Relaxed crystal structures

Na3Ca2BiO6 (Fddd), relaxed in r2SCAN+rVV10:
{"group": "Fddd", "origin": 2, "cell": {"a": 6.665, "b": 9.548, "c": 19.869}, "sites": [["Na", "8a", 0.125, 0.125, 0.125], ["Na", "16g", 0.125, 0.125, 0.2877], ["Ca", "16g", 0.125, 0.125, 0.4555], ["Bi", "8b", 0.125, 0.125, 0.625], ["O", "16f", 0.125, 0.4019, 0.125], ["O", "32h", 0.1001, 0.3716, 0.798]]}

Na3Ca2TaO6 (Fddd), relaxed in r2SCAN+rVV10:
{"group": "Fddd", "origin": 2, "cell": {"a": 6.547, "b": 9.414, "c": 19.539}, "sites": [["Na", "8a", 0.125, 0.125, 0.125], ["Na", "16g", 0.125, 0.125, 0.2881], ["Ca", "16g", 0.125, 0.125, 0.4556], ["Ta", "8b", 0.125, 0.125, 0.625], ["O", "16f", 0.125, 0.4117, 0.125], ["O", "32h", 0.0915, 0.3716, 0.8013]]}

Na2CO3 (C2/m), relaxed in r2SCAN+rVV10:
{"group": "C2/m", "cell": {"a": 8.765, "b": 5.262, "c": 5.892, "beta": 103.56}, "sites": [["Na", "2a", 0, 0, 0], ["Na", "2c", 0, 0, 0.5], ["Na", "4i", 0.1681, 0.5, 0.7376], ["C", "4i", 0.1637, 0.5, 0.2494], ["O", "8j", 0.1018, 0.2888, 0.2928], ["O", "4i", 0.2868, 0.5, 0.1662]]}

Na3LiSi2O6 (P21), relaxed in r2SCAN+rVV10:
{"group": "P2_1", "cell": {"a": 5.871, "b": 4.777, "c": 10.176, "beta": 89.09}, "sites": [["Li", "2a", 0.1472, 0.55, 0.3326], ["Na", "2a", 0.1614, 0.5135, 0.6687], ["Na", "2a", 0.6756, 0.5232, 0.8265], ["Na", "2a", 0.6487, 0.516, 0.1638], ["Si", "2a", 0.1583, 0.5558, 0.009], ["Si", "2a", 0.6637, 0.534, 0.4966], ["O", "2a", 0.2624, 0.4969, 0.1508], ["O", "2a", 0.3104, 0.4936, 0.8807], ["O", "2a", 0.7902, 0.4337, 0.6255], ["O", "2a", 0.8106, 0.5025, 0.3629], ["O", "2a", 0.0927, 0.8972, 0.0037], ["O", "2a", 0.5899, 0.8721, 0.5161]]}

NaTaF6 (R-3), relaxed in r2SCAN+rVV10:
{"group": "R-3", "cell": {"a": 5.153, "c": 14.964}, "sites": [["Ta", "3a", 0, 0, 0], ["Na", "3b", 0, 0, 0.5], ["F", "18f", 0.2958, 0.3056, 0.0741]]}

Na3TaI2F6 (P-3), relaxed in r2SCAN+rVV10:
{"group": "P-3", "cell": {"a": 4.818, "c": 12.377}, "sites": [["Ta", "1a", 0, 0, 0], ["Na", "1b", 0, 0, 0.5], ["Na", "2d", "1/3", "2/3", 0.2201], ["I", "2d", "2/3", "1/3", 0.3587], ["F", "6g", 0.3134, 0.3217, 0.0916]]}

Na3TaI2F6 (P-3), relaxed in r2SCAN:
{"group": "P-3", "cell": {"a": 4.886, "c": 12.49}, "sites": [["Ta", "1a", 0, 0, 0], ["Na", "1b", 0, 0, 0.5], ["Na", "2d", "1/3", "2/3", 0.2183], ["I", "2d", "2/3", "1/3", 0.3586], ["F", "6g", 0.3066, 0.3201, 0.0907]]}

Na3TaCl2F6 (P21), relaxed in r2SCAN+rVV10:
{"group": "P2_1", "cell": {"a": 5.421, "b": 5.546, "c": 13.578, "beta": 86.5}, "sites": [["Ta", "2a", 0.2333, 0, 0.1347], ["Na", "2a", 0.7043, 0.4946, 0.1641], ["Na", "2a", 0.4926, 0.0663, 0.4111], ["Na", "2a", 1.0266, 0.5795, 0.3874], ["Cl", "2a", 0.5291, 0.5646, 0.3707], ["Cl", "2a", 0.987, 0.0762, 0.4129], ["F", "2a", 0.3958, 0.0578, 0.2526], ["F", "2a", 0.1308, -0.0465, 0.0049], ["F", "2a", 0.3852, 0.2955, 0.0945], ["F", "2a", 0.0637, 0.7209, 0.1906], ["F", "2a", 0.9405, 0.1727, 0.175], ["F", "2a", 0.5126, 0.8026, 0.0998]]}

Na3TaBr2F6 (P-1), relaxed in r2SCAN+rVV10:
{"group": "P-1", "cell": {"a": 5.635, "b": 5.719, "c": 13.935, "alpha": 84.32, "beta": 87.48, "gamma": 91.22}, "sites": [["Ta", "2i", 0.2412, 0.7712, 0.1322], ["Na", "2i", 0.7214, 0.2651, 0.1492], ["Na", "2i", 0.4843, 0.7687, 0.407], ["Na", "2i", 0.0226, 0.2831, 0.3823], ["Br", "2i", 0.5242, 0.2767, 0.3614], ["Br", "2i", 0.981, 0.7734, 0.4093], ["F", "2i", 0.3951, 0.7945, 0.2492], ["F", "2i", 0.129, 0.7468, 0.0065], ["F", "2i", 0.4113, 0.0559, 0.088], ["F", "2i", 0.057, 0.4972, 0.1853], ["F", "2i", 0.9769, 0.9544, 0.1663], ["F", "2i", 0.4972, 0.5767, 0.0988]]}

Na3TaBr2F6 (P-1), relaxed in r2SCAN+rVV10:
{"group": "P-1", "cell": {"a": 5.038, "b": 5.838, "c": 16.14, "alpha": 86.31, "beta": 83.16, "gamma": 89.46}, "sites": [["Ta", "2i", 0.2165, 0.774, 0.1105], ["Na", "2i", 0.6939, 0.2707, 0.1336], ["Na", "2i", 0.5472, 0.7814, 0.3308], ["Na", "2i", 0.0233, 0.2671, 0.4032], ["Br", "2i", 0.5569, 0.2834, 0.3133], ["Br", "2i", 1.0096, 0.7648, 0.4167], ["F", "2i", 0.3374, 0.7944, 0.2172], ["F", "2i", 0.1111, 0.7615, 0.0019], ["F", "2i", 0.3788, 0.0657, 0.0802], ["F", "2i", 0.0507, 0.4869, 0.1471], ["F", "2i", 0.8915, 0.9221, 0.1519], ["F", "2i", 0.5362, 0.6092, 0.0782]]}

Na3TaI2F6 (P-1), relaxed in r2SCAN+rVV10:
{"group": "P-1", "cell": {"a": 4.874, "b": 6.185, "c": 17.39, "alpha": 86.61, "beta": 76.36, "gamma": 88.95}, "sites": [["Ta", "2i", 0.1615, 0.7752, 0.1078], ["Na", "2i", 0.6436, 0.2729, 0.1213], ["Na", "2i", 0.4081, 0.7801, 0.3179], ["Na", "2i", -0.1897, 0.2615, 0.4248], ["I", "2i", 0.412, 0.281, 0.3029], ["I", "2i", -0.1973, 0.7594, 0.4381], ["F", "2i", 0.2257, 0.786, 0.2115], ["F", "2i", 0.1016, 0.7681, 0.0038], ["F", "2i", 0.3452, 0.0481, 0.0805], ["F", "2i", -0.0258, 0.5049, 0.138], ["F", "2i", 0.812, 0.9238, 0.1444], ["F", "2i", 0.5025, 0.614, 0.0762]]}

Na3NbI2F6 (P-3), relaxed in r2SCAN+rVV10:
{"group": "P-3", "cell": {"a": 4.815, "c": 12.378}, "sites": [["Nb", "1a", 0, 0, 0], ["Na", "1b", 0, 0, 0.5], ["Na", "2d", "1/3", "2/3", 0.22], ["I", "2d", "2/3", "1/3", 0.3586], ["F", "6g", 0.3133, 0.3212, 0.0916]]}

Na3TaBr2F6 (P-1), relaxed in r2SCAN+rVV10:
{"group": "P-1", "cell": {"a": 5.688, "b": 5.762, "c": 27.948, "alpha": 86.94, "beta": 89.37, "gamma": 90.41}, "sites": [["Ta", "2i", 0.2366, 0.7632, 0.0721], ["Ta", "2i", 0.7236, 0.2954, 0.2076], ["Na", "2i", 0.7376, 0.2635, 0.0696], ["Na", "2i", 0.2065, 0.7923, 0.2149], ["Na", "2i", -0.001, 0.2896, 0.3426], ["Na", "2i", 0.5183, 0.7948, 0.3391], ["Na", "2i", 0.0073, 0.7645, 0.4428], ["Na", "2i", 0.4983, 0.2636, 0.4489], ["Br", "2i", 0.0193, 0.7934, 0.3251], ["Br", "2i", 0.4949, 0.2918, 0.346], ["Br", "2i", -0.0016, 0.2631, 0.4486], ["Br", "2i", 0.5065, 0.7646, 0.4452], ["F", "2i", 0.3282, 0.7737, 0.1374], ["F", "2i", 0.1465, 0.7539, 0.0067], ["F", "2i", 0.4155, 0.0389, 0.0567], ["F", "2i", 0.0582, 0.486, 0.0863], ["F", "2i", 0.9665, 0.9452, 0.0845], ["F", "2i", 0.5066, 0.5827, 0.0585], ["F", "2i", 0.8933, 0.3053, 0.2655], ["F", "2i", 0.5962, 0.2829, 0.1452], ["F", "2i", 0.9096, 0.5584, 0.1862], ["F", "2i", 0.5274, 0.0408, 0.231], ["F", "2i", 0.4836, 0.502, 0.227], ["F", "2i", 0.958, 0.0814, 0.1886]]}

Na3TaBr2F6 (P-3), relaxed in r2SCAN+rVV10:
{"group": "P-3", "cell": {"a": 4.699, "c": 11.598}, "sites": [["Ta", "1a", 0, 0, 0], ["Na", "1b", 0, 0, 0.5], ["Na", "2d", "1/3", "2/3", 0.2388], ["Br", "2d", "2/3", "1/3", 0.3691], ["F", "6g", 0.3213, 0.3257, 0.0986]]}
